Relaxed structures: Fm-3m Na2O(110) on Fm-3m BaO(100)

3 cells of Na2O(110) on 4 of BaO(100), with [001] along [001]; the film is strained by +1.0% and −4.8% in the plane and +1.8% along its normal. The learned potential PET-MAD placed the film on the substrate, for up to three pairs of terminations. DFT then relaxed up to 6 Å on each side of the interface, with the rest of the substrate held and the rest of the film rigid, and the same atoms of each slab alone.

The interface (28 Ba, 60 Na and 58 O atoms), relaxed in r2SCAN+rVV10:
146
Lattice="3.9007 3.9007 0 -7.8013 7.8013 0 0 0 50.4" pbc="T T F"
Ba -0.001 3.9 6.775
Ba 3.9 3.899 6.775
Ba -3.901 7.8 6.775
Ba -0.001 7.8 6.775
O -1.955 5.843 6.913
O 1.946 5.843 6.913
O -5.856 9.743 6.913
O -1.955 9.743 6.913
O -0.007 3.905 9.447
O 3.893 3.905 9.447
O -3.908 7.806 9.447
O -0.007 7.806 9.447
Ba -1.947 1.954 9.505
Ba 1.953 1.954 9.505
Ba -5.848 5.855 9.505
Ba -1.947 5.855 9.505
Ba 0 0 12.285
O -1.95 1.95 12.285
O 1.95 1.95 12.285
Ba -3.901 3.901 12.285
Ba 0 3.901 12.285
O -5.851 5.851 12.285
O -1.95 5.851 12.285
Ba -3.901 7.801 12.285
O 0 0 15.043
Ba -1.95 1.95 15.043
Ba 1.95 1.95 15.043
O -3.901 3.901 15.043
O 0 3.901 15.043
Ba -5.851 5.851 15.043
Ba -1.95 5.851 15.043
O -3.901 7.801 15.043
Ba 0 0 17.801
O -1.95 1.95 17.801
O 1.95 1.95 17.801
Ba -3.901 3.901 17.801
Ba 0 3.901 17.801
O -5.851 5.851 17.801
O -1.95 5.851 17.801
Ba -3.901 7.801 17.801
Ba -1.909 1.959 20.535
O 3.832 3.876 20.541
Ba -1.985 5.848 20.538
O -3.826 7.836 20.544
Ba -5.855 5.902 20.604
Ba -5.839 9.706 20.602
O 0.051 3.958 20.651
O -0.046 7.754 20.653
O -1.805 2.143 23.198
Ba 0.031 3.976 23.239
O -2.087 5.673 23.202
Ba -0.019 7.731 23.248
Ba 3.803 3.903 23.317
O -5.779 6.074 23.255
Ba -3.794 7.811 23.318
O -5.915 9.55 23.251
Na -1.695 1.848 25.536
Na -2.185 5.976 25.541
Na -5.136 9.128 25.698
Na -2.635 10.393 25.673
O 2.849 3.523 25.884
O -2.825 8.202 25.885
O 0.012 5.867 26.051
Na 0.655 3.763 26.31
Na -0.631 7.968 26.315
Na -0.219 0.455 27.736
Na -3.653 7.375 27.741
O -0.527 2.706 27.912
Na -2.819 2.856 27.924
Na -1.052 4.976 27.926
O -3.345 5.128 27.911
O -5.836 7.82 27.868
Na 1.802 2.289 28.042
Na -1.782 9.449 28.036
Na -1.548 1.648 29.879
O 2.627 3.27 29.915
Na 0.339 3.616 29.891
Na -4.209 4.224 29.889
O 0.015 5.87 29.893
Na -2.32 6.19 29.88
Na -6.835 6.906 29.896
O -2.596 8.469 29.914
Na -4.834 8.736 29.897
Na -0.321 0.333 31.863
Na 1.655 2.307 31.863
O -0.635 2.621 31.863
Na -2.921 2.933 31.863
Na -0.946 4.907 31.863
O -3.235 5.221 31.863
Na -5.522 5.533 31.863
Na -3.546 7.508 31.863
O -5.836 7.822 31.863
Na -1.596 1.657 33.829
O 2.616 3.271 33.829
Na 0.329 3.583 33.829
Na -4.196 4.257 33.829
O 0.015 5.872 33.829
Na -2.271 6.184 33.829
Na -6.797 6.858 33.829
O -2.585 8.472 33.829
Na -4.872 8.784 33.829
Na -0.321 0.333 35.796
Na 1.655 2.307 35.796
O -0.635 2.621 35.795
Na -2.921 2.933 35.796
Na -0.946 4.907 35.796
O -3.235 5.221 35.795
Na -5.522 5.533 35.796
Na -3.546 7.508 35.796
O -5.836 7.822 35.795
Na -1.596 1.657 37.762
O 2.616 3.271 37.762
Na 0.329 3.583 37.762
Na -4.196 4.257 37.762
O 0.015 5.872 37.762
Na -2.271 6.184 37.762
Na -6.797 6.858 37.762
O -2.585 8.472 37.762
Na -4.872 8.784 37.762
Na -0.319 0.334 39.717
Na 1.654 2.306 39.717
O -0.634 2.62 39.698
Na -2.919 2.935 39.717
Na -0.946 4.907 39.717
O -3.234 5.221 39.698
Na -5.52 5.535 39.717
Na -3.547 7.507 39.717
O -5.835 7.821 39.698
Na -1.6 1.652 41.661
O 2.616 3.269 41.745
Na 0.329 3.582 41.662
Na -4.2 4.253 41.661
O 0.015 5.87 41.745
Na -2.272 6.183 41.662
Na -6.801 6.853 41.661
O -2.585 8.47 41.745
Na -4.872 8.783 41.662
O -0.635 2.618 43.495
O -3.236 5.219 43.495
O -5.836 7.819 43.495
Na -0.244 0.41 43.675
Na 1.579 2.227 43.675
Na -2.844 3.01 43.675
Na -1.022 4.828 43.675
Na -5.445 5.611 43.675
Na -3.622 7.428 43.675

The strained slab of Fm-3m Na2O(110) alone (60 Na and 30 O atoms), relaxed in r2SCAN+rVV10:
90
Lattice="3.9007 3.9007 0 -7.8013 7.8013 0 0 0 32" pbc="T T F"
Na 0.41 3.665 7.139
Na 2.232 5.483 7.137
Na -2.191 6.265 7.139
Na -0.368 8.083 7.137
Na -4.791 8.866 7.139
Na -2.969 10.684 7.137
O 2.619 3.273 7.316
O 0.018 5.873 7.316
O -2.582 8.474 7.316
O -0.632 2.623 9.066
O -3.232 5.224 9.066
O -5.833 7.824 9.066
Na -0.319 0.335 9.15
Na 1.657 2.309 9.151
Na -2.919 2.935 9.15
Na -0.944 4.91 9.151
Na -5.52 5.536 9.15
Na -3.544 7.51 9.151
Na -1.595 1.658 11.096
O 2.619 3.274 11.114
Na 0.333 3.588 11.095
Na -4.195 4.259 11.096
O 0.019 5.874 11.114
Na -2.268 6.188 11.095
Na -6.796 6.859 11.096
O -2.582 8.475 11.114
Na -4.868 8.789 11.095
Na -0.319 0.336 13.051
Na 1.657 2.31 13.051
O -0.632 2.624 13.051
Na -2.919 2.936 13.051
Na -0.943 4.911 13.051
O -3.232 5.225 13.051
Na -5.519 5.537 13.051
Na -3.544 7.511 13.051
O -5.833 7.825 13.051
Na -1.593 1.66 15.017
O 2.619 3.275 15.017
Na 0.332 3.587 15.017
Na -4.194 4.261 15.017
O 0.018 5.875 15.017
Na -2.269 6.187 15.017
Na -6.794 6.861 15.017
O -2.582 8.475 15.017
Na -4.869 8.787 15.017
Na -0.319 0.336 16.983
Na 1.657 2.31 16.983
O -0.632 2.624 16.983
Na -2.919 2.936 16.983
Na -0.943 4.911 16.983
O -3.232 5.225 16.983
Na -5.519 5.537 16.983
Na -3.544 7.511 16.983
O -5.833 7.825 16.983
Na -1.593 1.66 18.95
O 2.619 3.275 18.95
Na 0.332 3.587 18.95
Na -4.194 4.261 18.95
O 0.018 5.875 18.95
Na -2.269 6.187 18.95
Na -6.794 6.861 18.95
O -2.582 8.475 18.95
Na -4.869 8.787 18.95
Na -0.316 0.338 20.905
Na 1.657 2.31 20.905
O -0.631 2.624 20.886
Na -2.917 2.938 20.905
Na -0.944 4.91 20.905
O -3.231 5.224 20.886
Na -5.517 5.539 20.905
Na -3.544 7.511 20.905
O -5.832 7.825 20.886
Na -1.597 1.656 22.848
Na 0.331 3.586 22.85
Na -4.198 4.256 22.848
Na -2.269 6.186 22.85
Na -6.798 6.856 22.848
Na -4.87 8.787 22.85
O 2.618 3.273 22.933
O 0.018 5.873 22.933
O -2.583 8.474 22.933
O -0.633 2.622 24.683
O -3.233 5.222 24.683
O -5.834 7.822 24.683
Na -0.241 0.413 24.863
Na 1.581 2.231 24.863
Na -2.841 3.014 24.863
Na -1.019 4.831 24.863
Na -5.442 5.614 24.863
Na -3.619 7.432 24.863
